Relaxed structures from a DFT study of Tl on In's site at the I1 stacking fault on (0001) in InN (P63mc)

They can include metastable forms and reference structures, such as a clean host or a free molecule. Learned potentials proposed many of the starting structures, and made any amorphous part.

A guest at one site (In107N108Tl), relaxed in r2SCAN:
216
Lattice="10.6427 -6.1446 0 0 12.2892 0 -1.7738 1.0241 25.7689" pbc="T T T"
N 5.321 -3.073 2.158
N 8.869 -3.073 2.159
N 0 0 2.159
N 3.548 0 2.159
N 7.095 0 2.157
N 1.774 3.072 2.159
N 5.321 3.072 2.158
N 8.869 3.072 2.158
N 0 6.144 2.159
N 3.547 6.144 2.159
N 7.095 6.144 2.157
N 1.774 9.216 2.157
In 7.094 -4.097 2.849
In 1.774 -1.025 2.848
In 5.322 -1.025 2.849
In 8.868 -1.024 2.848
In 7.095 2.047 2.849
In 5.322 5.12 2.848
In 8.868 5.12 2.849
In 0 8.193 2.849
In 3.547 8.193 2.849
In 0 2.048 2.85
In 3.547 2.048 2.85
In 1.774 5.12 2.85
N 5.323 -1.025 5.017
N 8.867 -1.023 5.016
N -0.001 2.048 5.02
N 3.548 2.048 5.02
N 7.096 2.047 5.017
N 1.774 5.121 5.02
N 5.323 5.121 5.016
N 8.868 5.119 5.017
N 0 8.194 5.017
N 3.547 8.194 5.017
N 7.094 8.192 5.017
N 1.774 11.263 5.016
In 5.321 -3.073 5.71
In 8.866 -3.071 5.707
In 3.547 -0.003 5.707
In 7.095 0 5.711
In 1.774 3.072 5.71
In 5.324 3.073 5.707
In 8.869 3.072 5.71
In -0.003 6.146 5.706
In 3.55 6.146 5.707
In 7.095 6.144 5.711
In 1.774 9.216 5.711
In 0 12.286 5.707
N 5.321 -3.073 7.879
N 8.864 -3.07 7.874
N 3.547 -0.006 7.875
N 7.094 0 7.881
N 1.774 3.072 7.883
N 5.326 3.075 7.875
N 8.869 3.072 7.879
N -0.005 6.147 7.874
N 3.552 6.147 7.875
N 7.096 6.145 7.881
N 1.773 9.215 7.881
N 0 12.283 7.874
In 7.094 -4.097 8.573
In 5.321 -1.026 8.573
In 8.868 -1.024 8.572
In -0.006 2.044 8.557
In 3.553 2.044 8.557
In 7.096 2.048 8.573
In 1.774 5.127 8.557
In 5.322 5.12 8.572
In 8.869 5.119 8.573
In -0.001 8.193 8.573
In 3.548 8.193 8.573
In 1.774 11.264 8.572
N 5.327 -1.031 10.742
N 8.867 -1.024 10.742
N -0.066 2.01 10.717
N 3.612 2.01 10.718
N 7.104 2.045 10.742
N 5.322 5.121 10.743
N 8.862 5.113 10.742
N 1.773 5.195 10.718
N -0.003 8.201 10.742
N 3.549 8.201 10.742
N 7.086 8.19 10.742
N 1.773 11.263 10.742
In 5.321 -3.073 11.441
In 8.851 -3.069 11.442
In 3.552 -0.017 11.442
In 7.093 0 11.439
Tl 1.773 3.071 11.444
In 5.338 3.076 11.442
In 8.868 3.072 11.441
In 7.096 6.145 11.439
In -0.013 6.157 11.442
In 3.559 6.157 11.442
In 1.773 9.215 11.439
In -0.006 12.272 11.442
N 8.865 -3.071 13.617
N 3.547 -0.004 13.617
N 7.093 0 13.615
N 5.323 3.073 13.617
N 8.868 3.072 13.617
N -0.003 6.146 13.617
N 3.549 6.145 13.617
N 7.096 6.145 13.615
N 1.773 9.214 13.615
N 5.32 9.216 13.617
N -0.001 12.285 13.617
N 1.773 3.071 13.707
In 8.87 -5.12 14.315
In 7.091 -2.047 14.317
In 1.773 1.008 14.33
In 5.319 1.024 14.315
In 8.865 1.025 14.317
In -0.014 4.103 14.33
In 3.559 4.103 14.329
In 7.097 4.098 14.317
In 1.773 7.166 14.315
In 5.324 7.169 14.317
In -0.001 10.237 14.317
In 3.546 10.237 14.317
N 8.868 -5.121 16.485
N 7.093 -2.048 16.486
N 1.773 1.017 16.498
N 5.32 1.024 16.485
N 8.867 1.024 16.486
N -0.007 4.099 16.497
N 3.552 4.099 16.497
N 7.095 4.096 16.486
N 1.773 7.168 16.485
N 5.321 7.169 16.485
N -0.001 10.239 16.486
N 3.547 10.239 16.486
In 5.32 -3.073 17.178
In 8.865 -3.074 17.182
In 3.549 -0.003 17.182
In 7.094 0 17.178
In 1.773 3.072 17.171
In 5.324 3.071 17.182
In 8.868 3.072 17.178
In -0.001 6.147 17.182
In 3.547 6.147 17.181
In 7.095 6.144 17.178
In 1.773 9.216 17.178
In -0.003 12.286 17.182
N 5.321 -3.073 19.347
N 8.867 -3.073 19.35
N 3.548 -0.001 19.35
N 7.095 -0.001 19.347
N 1.773 3.072 19.343
N 5.322 3.071 19.35
N 8.868 3.072 19.347
N -0.001 6.146 19.35
N 3.547 6.146 19.349
N 7.095 6.144 19.346
N 1.773 9.217 19.347
N -0.002 12.288 19.35
In 7.094 -2.048 20.039
In 1.773 1.024 20.036
In 5.322 1.023 20.04
In 8.868 1.024 20.039
In 0 4.096 20.036
In 3.546 4.096 20.036
In 7.095 4.096 20.039
In 1.773 7.169 20.04
In 5.321 7.168 20.039
In 8.867 7.168 20.04
In -0.001 10.24 20.039
In 3.547 10.24 20.039
N 8.868 -5.121 22.209
N 3.547 -2.049 22.208
N 7.094 -2.048 22.208
N 1.773 1.024 22.206
N 5.321 1.023 22.209
N 8.868 1.024 22.208
N 0 4.096 22.206
N 3.547 4.096 22.206
N 7.095 4.096 22.208
N 1.773 7.168 22.209
N 5.321 7.168 22.208
N 0 10.24 22.208
In 5.321 -3.073 22.899
In 8.869 -3.072 22.898
In 0 0 22.898
In 3.546 0 22.898
In 7.095 0 22.9
In 1.773 3.072 22.897
In 5.32 3.072 22.898
In 8.868 3.072 22.899
In -0.001 6.144 22.898
In 3.547 6.144 22.898
In 7.095 6.144 22.899
In 1.773 9.216 22.899
N 5.321 -3.072 25.068
N 8.869 -3.072 25.067
N 0 0 25.067
N 3.547 0 25.067
N 7.095 0 25.068
N 1.773 3.072 25.067
N 5.321 3.072 25.067
N 8.869 3.072 25.068
N 0 6.144 25.067
N 3.547 6.144 25.067
N 7.095 6.144 25.068
N 1.774 9.216 25.068
In 3.547 -2.048 25.758
In 7.095 -2.049 25.759
In -1.774 1.024 25.758
In 1.774 1.024 25.758
In 5.321 1.024 25.757
In 0 4.096 25.759
In 3.547 4.096 25.758
In 7.095 4.096 25.758
In -1.774 7.168 25.759
In 1.773 7.168 25.758
In 5.321 7.168 25.758
In 0 10.241 25.757

A guest at one site (In107N108Tl), relaxed in r2SCAN:
216
Lattice="10.6427 -6.1446 0 0 12.2892 0 -1.7738 1.0241 25.7689" pbc="T T T"
N 5.322 -3.072 2.159
N 8.869 -3.073 2.16
N 0 0 2.16
N 3.548 0 2.159
N 7.095 -0.001 2.159
N 1.774 3.072 2.16
N 5.321 3.072 2.159
N 8.869 3.072 2.16
N 0 6.144 2.16
N 3.547 6.144 2.16
N 7.095 6.144 2.16
N 1.774 9.217 2.159
In 8.869 -1.024 2.85
In 7.095 2.048 2.85
In 0 8.193 2.85
In 3.548 8.193 2.85
In 7.095 -4.097 2.85
In 1.774 -1.024 2.851
In 5.321 -1.024 2.851
In 0 2.048 2.851
In 3.548 2.048 2.851
In 1.774 5.12 2.851
In 5.321 5.12 2.85
In 8.869 5.12 2.851
N 7.096 -4.097 5.019
N 1.774 -1.024 5.02
N 5.322 -1.025 5.02
N 8.869 -1.025 5.019
N 0 2.048 5.02
N 3.548 2.048 5.02
N 7.095 2.048 5.018
N 1.774 5.121 5.02
N 5.321 5.12 5.019
N 8.869 5.12 5.02
N 0 8.193 5.019
N 3.548 8.193 5.018
In 5.322 -3.074 5.71
In 8.869 -3.072 5.71
In 0 -0.001 5.711
In 3.548 0 5.711
In 7.096 0 5.71
In 1.774 3.072 5.711
In 5.322 3.072 5.711
In 8.869 3.071 5.71
In -0.001 6.145 5.71
In 3.548 6.145 5.71
In 7.094 6.145 5.71
In 1.774 9.216 5.711
N 8.868 -3.072 7.879
N 3.549 -0.001 7.88
N 7.098 0 7.878
N 1.774 3.073 7.88
N 5.322 3.072 7.88
N 8.868 3.069 7.878
N -0.002 6.146 7.878
N 3.549 6.146 7.878
N 7.093 6.145 7.878
N 1.774 9.215 7.879
N 5.322 9.214 7.878
N -0.001 12.288 7.881
In 7.096 -4.098 8.573
In 5.325 -1.027 8.566
In 8.87 -1.024 8.573
In -0.001 2.048 8.569
In 3.549 2.048 8.569
In 7.095 2.047 8.573
In 1.774 5.125 8.566
In 5.32 5.12 8.573
In 8.865 5.118 8.566
In 0 8.193 8.573
In 3.548 8.193 8.573
In 1.774 11.263 8.569
N 7.098 -4.099 10.742
N 1.774 -1.024 10.738
N 5.331 -1.029 10.732
N 8.872 -1.025 10.742
N 0 2.048 10.739
N 3.547 2.048 10.739
N 7.093 2.046 10.742
N 1.774 5.131 10.732
N 5.318 5.119 10.742
N 8.86 5.115 10.732
N 0 8.196 10.742
N 3.549 8.196 10.742
In 5.325 -3.073 11.437
In 8.871 -3.074 11.439
In 3.555 -0.005 11.418
In 7.097 -0.003 11.437
In 1.774 3.081 11.418
In 5.32 3.071 11.439
In 8.866 3.071 11.437
In 0.001 6.147 11.437
In 3.547 6.147 11.437
In 7.093 6.142 11.437
In 1.774 9.218 11.439
In -0.007 12.284 11.418
N 8.869 -3.073 13.615
N 3.615 -0.039 13.583
N 7.105 -0.004 13.612
N 5.321 3.072 13.615
N 8.861 3.066 13.612
N 1.774 3.15 13.584
N 7.086 6.141 13.612
N -0.001 6.155 13.612
N 3.549 6.155 13.612
N 1.774 9.217 13.615
N 5.33 9.21 13.612
N -0.068 12.249 13.583
In 7.095 -2.048 14.314
Tl 1.774 1.023 14.304
In 5.339 1.026 14.315
In 8.869 1.024 14.314
In -0.011 4.11 14.315
In 3.558 4.111 14.316
In 7.095 4.096 14.314
In 1.774 7.169 14.314
In 5.321 7.169 14.314
In 8.852 7.17 14.315
In -0.007 10.224 14.316
In 3.554 10.225 14.315
N 7.096 -2.049 16.484
N 5.324 1.024 16.484
N 8.869 1.024 16.484
N -0.001 4.099 16.484
N 3.549 4.099 16.484
N 7.094 4.096 16.484
N 1.774 7.17 16.484
N 5.321 7.168 16.484
N 8.866 7.168 16.484
N -0.002 10.239 16.484
N 3.549 10.239 16.484
N 1.774 1.024 16.563
In 5.324 -3.074 17.178
In 8.87 -3.073 17.178
In 3.559 -0.007 17.188
In 7.098 -0.001 17.178
In 1.774 3.086 17.188
In 5.32 3.072 17.178
In 8.867 3.071 17.178
In 0 6.147 17.178
In 3.548 6.147 17.178
In 7.093 6.143 17.178
In 1.774 9.218 17.178
In -0.011 12.282 17.188
N 5.322 -3.073 19.347
N 8.869 -3.072 19.347
N 7.096 0 19.347
N 5.321 3.072 19.347
N 8.868 3.072 19.347
N 0 6.145 19.347
N 3.548 6.145 19.347
N 7.094 6.144 19.347
N 1.774 9.217 19.347
N 3.553 -0.003 19.356
N 1.774 3.078 19.356
N -0.005 12.286 19.356
In 8.866 -5.12 20.042
In 7.095 -2.048 20.039
In 1.774 1.024 20.032
In 5.324 1.025 20.042
In 8.869 1.024 20.039
In -0.002 4.098 20.042
In 3.55 4.098 20.042
In 7.095 4.096 20.039
In 1.774 7.169 20.039
In 5.321 7.168 20.039
In -0.001 10.238 20.042
In 3.548 10.238 20.042
N 8.868 -5.12 22.211
N 7.095 -2.048 22.208
N 1.774 1.024 22.204
N 5.322 1.025 22.211
N 8.869 1.024 22.208
N -0.001 4.097 22.21
N 3.549 4.097 22.21
N 7.095 4.096 22.208
N 1.774 7.168 22.208
N 5.321 7.168 22.208
N 0 10.239 22.211
N 3.548 10.239 22.211
In 5.322 -3.073 22.9
In 8.868 -3.072 22.901
In 0.001 0 22.897
In 3.547 0 22.897
In 7.096 0 22.9
In 1.774 3.071 22.897
In 5.322 3.073 22.901
In 8.868 3.072 22.9
In 0 6.145 22.9
In 3.548 6.145 22.9
In 7.095 6.144 22.9
In 1.774 9.216 22.901
N 5.322 -3.073 25.069
N 8.869 -3.072 25.07
N 0 0 25.067
N 3.547 0 25.067
N 7.096 0 25.069
N 1.774 3.072 25.067
N 5.322 3.072 25.069
N 8.869 3.072 25.069
N 0 6.145 25.069
N 3.548 6.145 25.069
N 7.095 6.144 25.069
N 1.774 9.216 25.07
In 3.548 -2.048 25.759
In 7.095 -2.048 25.76
In -1.773 1.024 25.759
In 1.774 1.024 25.759
In 5.321 1.024 25.759
In 0 4.096 25.759
In 3.547 4.096 25.759
In 7.095 4.096 25.76
In -1.774 7.168 25.76
In 1.774 7.168 25.76
In 5.321 7.168 25.76
In 0 10.241 25.759

A guest at one site (In107N108Tl), relaxed in r2SCAN:
216
Lattice="10.6427 -6.1446 0 0 12.2892 0 -1.7738 1.0241 25.7689" pbc="T T T"
N 8.868 -3.072 2.155
N 3.547 -0.001 2.158
N 7.097 -0.001 2.154
N 1.773 3.072 2.158
N 5.322 3.072 2.158
N 8.87 3.073 2.155
N -0.002 6.145 2.155
N 3.547 6.146 2.154
N 7.096 6.145 2.155
N 1.774 9.215 2.155
N 5.321 9.215 2.155
N -0.002 12.288 2.154
In 7.095 -4.097 2.848
In 5.324 -1.026 2.844
In 8.869 -1.024 2.849
In -0.003 2.047 2.844
In 3.548 2.048 2.847
In 7.098 2.047 2.844
In 1.774 5.123 2.844
In 5.321 5.123 2.844
In 8.869 5.12 2.849
In 0 8.193 2.848
In 3.548 8.193 2.849
In 1.771 11.263 2.844
N 7.095 -4.096 5.017
N 5.326 -1.027 5.012
N 8.87 -1.025 5.019
N -0.005 2.045 5.012
N 3.548 2.048 5.019
N 7.1 2.045 5.012
N 1.774 5.126 5.012
N 5.321 5.126 5.012
N 8.868 5.12 5.019
N 0 8.193 5.017
N 3.548 8.193 5.019
N 1.769 11.262 5.012
In 5.322 -3.073 5.71
In 8.868 -3.073 5.71
In 0 0 5.71
In 3.547 -0.007 5.693
In 7.095 0 5.71
In 1.768 3.075 5.693
In 5.327 3.075 5.693
In 8.87 3.072 5.71
In 0 6.145 5.71
In 3.548 6.145 5.71
In 7.095 6.145 5.71
In 1.773 9.216 5.71
N 8.86 -3.07 7.88
N 3.548 -0.075 7.854
N 0 0 7.882
N 7.095 0 7.882
N 1.709 3.11 7.854
N 5.386 3.11 7.854
N 8.878 3.075 7.88
N 3.548 6.144 7.882
N -0.007 6.151 7.88
N 7.102 6.151 7.88
N 1.772 9.207 7.88
N 5.323 9.207 7.88
In 7.095 -4.096 8.576
In 5.332 -1.037 8.577
In 8.869 -1.024 8.573
In -0.016 2.046 8.577
Tl 3.548 2.048 8.578
In 7.112 2.046 8.577
In 1.768 5.136 8.577
In 5.328 5.136 8.577
In 8.869 5.12 8.573
In 0 8.193 8.576
In 3.548 8.193 8.573
In 1.764 11.252 8.577
N 7.095 -4.096 10.746
N 5.322 -1.026 10.746
N 8.868 -1.023 10.744
N -0.002 2.049 10.746
N 7.098 2.049 10.746
N 1.772 5.122 10.746
N 5.323 5.122 10.746
N 8.87 5.121 10.744
N 0 8.193 10.746
N 3.548 8.191 10.744
N 1.773 11.263 10.746
N 3.548 2.048 10.831
In 8.867 -3.07 11.442
In 0.001 0.001 11.441
In 7.094 0.001 11.441
In 8.872 3.074 11.442
In -0.003 6.146 11.442
In 3.548 6.144 11.441
In 7.098 6.146 11.442
In 1.774 9.214 11.442
In 5.321 9.214 11.442
In 3.548 -0.015 11.456
In 1.761 3.08 11.455
In 5.334 3.08 11.456
N 8.868 -3.071 13.617
N 0.001 0 13.617
N 3.548 -0.006 13.63
N 7.094 0 13.617
N 1.768 3.075 13.63
N 5.327 3.075 13.63
N 8.87 3.074 13.617
N -0.002 6.145 13.617
N 3.548 6.144 13.617
N 7.097 6.145 13.617
N 1.774 9.215 13.617
N 5.321 9.215 13.617
In 8.87 -5.119 14.315
In 7.093 -2.048 14.315
In 1.774 1.024 14.318
In 5.321 1.024 14.318
In 8.868 1.025 14.315
In -0.005 4.099 14.321
In 3.548 4.096 14.318
In 7.1 4.099 14.321
In 1.773 7.167 14.315
In 5.322 7.167 14.315
In 0.002 10.241 14.315
In 3.548 10.235 14.321
N 8.869 -5.12 16.484
N 7.094 -2.048 16.484
N 1.773 1.024 16.486
N 5.321 1.024 16.486
N 8.868 1.024 16.484
N -0.002 4.097 16.489
N 3.547 4.096 16.486
N 7.097 4.097 16.489
N 1.773 7.168 16.484
N 5.322 7.168 16.484
N 0.001 10.241 16.484
N 3.547 10.239 16.489
In 5.322 -3.074 17.177
In 8.868 -3.072 17.177
In 0 0 17.177
In 3.547 -0.001 17.176
In 7.095 0 17.177
In 1.773 3.072 17.176
In 5.322 3.072 17.176
In 8.87 3.072 17.177
In -0.001 6.146 17.177
In 3.548 6.145 17.177
In 7.096 6.146 17.177
In 1.773 9.216 17.177
N 5.322 -3.073 19.346
N 8.869 -3.073 19.346
N 0 0 19.345
N 3.548 0 19.345
N 7.095 0 19.345
N 1.774 3.072 19.345
N 5.321 3.072 19.345
N 8.869 3.072 19.346
N 0 6.145 19.346
N 3.548 6.145 19.345
N 7.095 6.145 19.346
N 1.773 9.216 19.346
In 8.869 -5.121 20.037
In 3.548 -2.048 20.036
In 7.095 -2.048 20.037
In 1.774 1.024 20.036
In 5.321 1.024 20.036
In 8.869 1.024 20.037
In 0 4.096 20.036
In 3.547 4.096 20.036
In 7.095 4.096 20.036
In 1.774 7.168 20.037
In 5.321 7.168 20.037
In 0 10.241 20.037
N 8.869 -5.121 22.206
N 3.548 -2.048 22.204
N 7.095 -2.049 22.205
N 1.774 1.024 22.205
N 5.321 1.024 22.205
N 8.869 1.024 22.205
N 0 4.096 22.205
N 3.547 4.096 22.205
N 7.095 4.096 22.204
N 1.774 7.168 22.206
N 5.321 7.168 22.205
N 0 10.241 22.205
In 5.321 -3.073 22.896
In 8.869 -3.072 22.897
In 0 0 22.897
In 3.547 0 22.896
In 7.095 0 22.895
In 1.774 3.072 22.897
In 5.321 3.072 22.896
In 8.869 3.072 22.896
In 0 6.144 22.897
In 3.548 6.144 22.897
In 7.095 6.144 22.895
In 1.774 9.217 22.895
N 5.321 -3.072 25.064
N 8.869 -3.072 25.065
N 0 0 25.065
N 3.547 0 25.065
N 7.095 0 25.064
N 1.774 3.072 25.066
N 5.321 3.072 25.065
N 8.869 3.072 25.064
N 0 6.144 25.065
N 3.548 6.144 25.066
N 7.095 6.144 25.064
N 1.774 9.217 25.064
In 8.868 -5.121 25.755
In 3.547 -2.049 25.756
In 7.094 -2.048 25.756
In 1.774 1.024 25.757
In 5.322 1.024 25.754
In 8.868 1.024 25.756
In 0 4.096 25.757
In 3.548 4.096 25.757
In 7.096 4.097 25.756
In 1.774 7.169 25.755
In 5.322 7.169 25.756
In 0 10.24 25.756

A guest at one site (In107N108Tl), relaxed in r2SCAN:
216
Lattice="10.6427 -6.1446 0 0 12.2892 0 -1.7738 1.0241 25.7689" pbc="T T T"
N 5.322 -3.073 2.162
N 8.869 -3.072 2.162
N 0 0 2.163
N 3.548 0 2.16
N 7.096 0 2.163
N 1.774 3.072 2.16
N 5.322 3.072 2.16
N 8.87 3.072 2.162
N 0 6.144 2.162
N 3.548 6.145 2.162
N 7.096 6.144 2.162
N 1.774 9.216 2.162
In 7.096 -4.097 2.853
In 1.775 -1.024 2.852
In 5.321 -1.024 2.852
In 8.87 -1.024 2.853
In 0.001 2.048 2.852
In 3.548 2.048 2.852
In 7.095 2.048 2.852
In 1.774 5.12 2.852
In 5.322 5.12 2.852
In 8.869 5.12 2.853
In 0 8.192 2.853
In 3.548 8.192 2.853
N 7.096 -4.097 5.022
N 1.774 -1.024 5.021
N 5.322 -1.024 5.02
N 8.87 -1.024 5.022
N 0.001 2.048 5.021
N 3.548 2.048 5.021
N 7.095 2.048 5.021
N 1.774 5.12 5.021
N 5.322 5.12 5.021
N 8.87 5.12 5.022
N 0.001 8.192 5.022
N 3.548 8.193 5.022
In 5.322 -3.072 5.712
In 8.87 -3.073 5.713
In 0.001 0 5.712
In 3.548 0 5.712
In 7.095 0 5.711
In 1.774 3.072 5.712
In 5.322 3.072 5.712
In 8.869 3.072 5.712
In 0.001 6.144 5.713
In 3.548 6.144 5.712
In 7.095 6.144 5.712
In 1.774 9.217 5.712
N 5.322 -3.072 7.88
N 8.869 -3.073 7.882
N 0 0 7.881
N 3.548 0 7.881
N 7.096 0 7.88
N 1.774 3.072 7.881
N 5.322 3.072 7.881
N 8.869 3.072 7.88
N 0.001 6.145 7.882
N 3.548 6.145 7.881
N 7.095 6.144 7.88
N 1.774 9.217 7.88
In 7.095 -4.097 8.572
In 1.774 -1.024 8.572
In 5.323 -1.025 8.572
In 8.869 -1.024 8.572
In 0.001 2.048 8.572
In 3.548 2.048 8.572
In 7.096 2.047 8.572
In 1.774 5.12 8.572
In 5.322 5.12 8.573
In 8.868 5.12 8.571
In 0.001 8.194 8.572
In 3.548 8.194 8.571
N 1.774 -1.024 10.741
N 5.324 -1.025 10.74
N 8.87 -1.025 10.741
N 0.001 2.048 10.741
N 3.548 2.048 10.741
N 7.098 2.046 10.74
N 1.774 5.12 10.741
N 5.321 5.12 10.741
N 8.867 5.12 10.74
N 0.001 8.195 10.74
N 3.548 8.195 10.74
N 7.094 8.191 10.74
In 5.322 -3.073 11.436
In 8.867 -3.074 11.432
In 3.551 -0.002 11.433
In 7.097 -0.001 11.437
In 1.774 3.072 11.435
In 5.324 3.07 11.433
In 8.869 3.072 11.436
In 0.001 6.147 11.432
In 3.548 6.147 11.433
In 7.095 6.144 11.438
In 1.774 9.218 11.437
In -0.002 12.288 11.432
N 5.322 -3.073 13.611
N 8.864 -3.076 13.606
N 3.553 -0.003 13.606
N 7.096 -0.001 13.613
N 1.774 3.072 13.613
N 5.326 3.069 13.606
N 8.869 3.072 13.611
N 0 6.15 13.606
N 3.548 6.15 13.606
N 7.095 6.144 13.613
N 1.774 9.217 13.613
N -0.005 12.286 13.606
In 8.869 -5.121 14.311
In 3.548 -2.049 14.31
In 7.094 -2.049 14.311
In 1.774 1.017 14.294
In 5.322 1.023 14.311
In 8.869 1.025 14.311
In -0.006 4.099 14.294
In 3.553 4.099 14.294
In 7.096 4.096 14.311
In 1.774 7.169 14.31
In 5.322 7.169 14.311
In -0.001 10.24 14.311
N 8.869 -5.121 16.481
N 7.086 -2.046 16.48
N 1.774 0.948 16.454
N 5.322 1.023 16.482
N 8.862 1.03 16.48
N -0.066 4.134 16.454
N 3.613 4.133 16.454
N 7.104 4.099 16.48
N 1.774 7.168 16.481
N 5.329 7.175 16.48
N -0.002 10.231 16.48
N 3.549 10.231 16.479
In 5.321 -3.072 17.176
In 8.852 -3.075 17.177
In 3.558 -0.014 17.177
In 7.096 -0.001 17.174
Tl 1.773 3.071 17.177
In 5.338 3.069 17.177
In 8.869 3.072 17.176
In 7.095 6.144 17.174
In -0.006 6.16 17.177
In 3.554 6.16 17.177
In 1.774 9.217 17.174
In -0.01 12.275 17.177
N 5.321 -3.073 19.346
N 8.866 -3.072 19.346
N 3.549 -0.003 19.346
N 7.094 0 19.345
N 5.324 3.072 19.346
N 8.869 3.072 19.346
N -0.001 6.146 19.346
N 3.549 6.146 19.346
N 7.096 6.145 19.345
N 1.774 9.215 19.345
N -0.001 12.286 19.346
N 1.774 3.071 19.432
In 8.87 -5.121 20.039
In 7.093 -2.047 20.039
In 5.321 1.024 20.039
In 8.867 1.025 20.039
In 7.098 4.097 20.039
In 1.774 7.167 20.039
In 5.324 7.17 20.039
In 0 10.237 20.039
In 3.547 10.238 20.039
In 1.774 1.008 20.052
In -0.013 4.103 20.052
In 3.561 4.103 20.052
N 8.869 -5.121 22.209
N 3.548 -2.049 22.208
N 7.094 -2.048 22.208
N 1.774 1.017 22.22
N 5.321 1.024 22.209
N 8.868 1.024 22.208
N -0.005 4.099 22.22
N 3.553 4.099 22.22
N 7.096 4.096 22.208
N 1.774 7.168 22.209
N 5.322 7.169 22.208
N 0 10.24 22.208
In 5.322 -3.073 22.901
In 8.866 -3.074 22.905
In 3.55 -0.002 22.905
In 7.096 0 22.901
In 1.774 3.072 22.894
In 5.325 3.071 22.904
In 8.869 3.072 22.901
In 0 6.147 22.905
In 3.549 6.147 22.904
In 7.095 6.144 22.901
In 1.774 9.217 22.901
In -0.002 12.287 22.905
N 5.322 -3.073 25.07
N 8.868 -3.073 25.073
N 3.549 -0.001 25.073
N 7.096 0 25.07
N 1.774 3.072 25.066
N 5.323 3.071 25.073
N 8.869 3.072 25.07
N 0 6.146 25.073
N 3.548 6.146 25.073
N 7.095 6.144 25.07
N 1.774 9.217 25.07
N -0.001 12.288 25.073
In 3.548 -2.049 25.762
In 7.095 -2.048 25.762
In -1.774 1.023 25.763
In 1.774 1.025 25.759
In 5.323 1.023 25.763
In 0.001 4.096 25.759
In 3.547 4.096 25.759
In 7.096 4.097 25.762
In -1.774 7.169 25.762
In 1.774 7.169 25.763
In 5.322 7.169 25.762
In 0 10.24 25.762
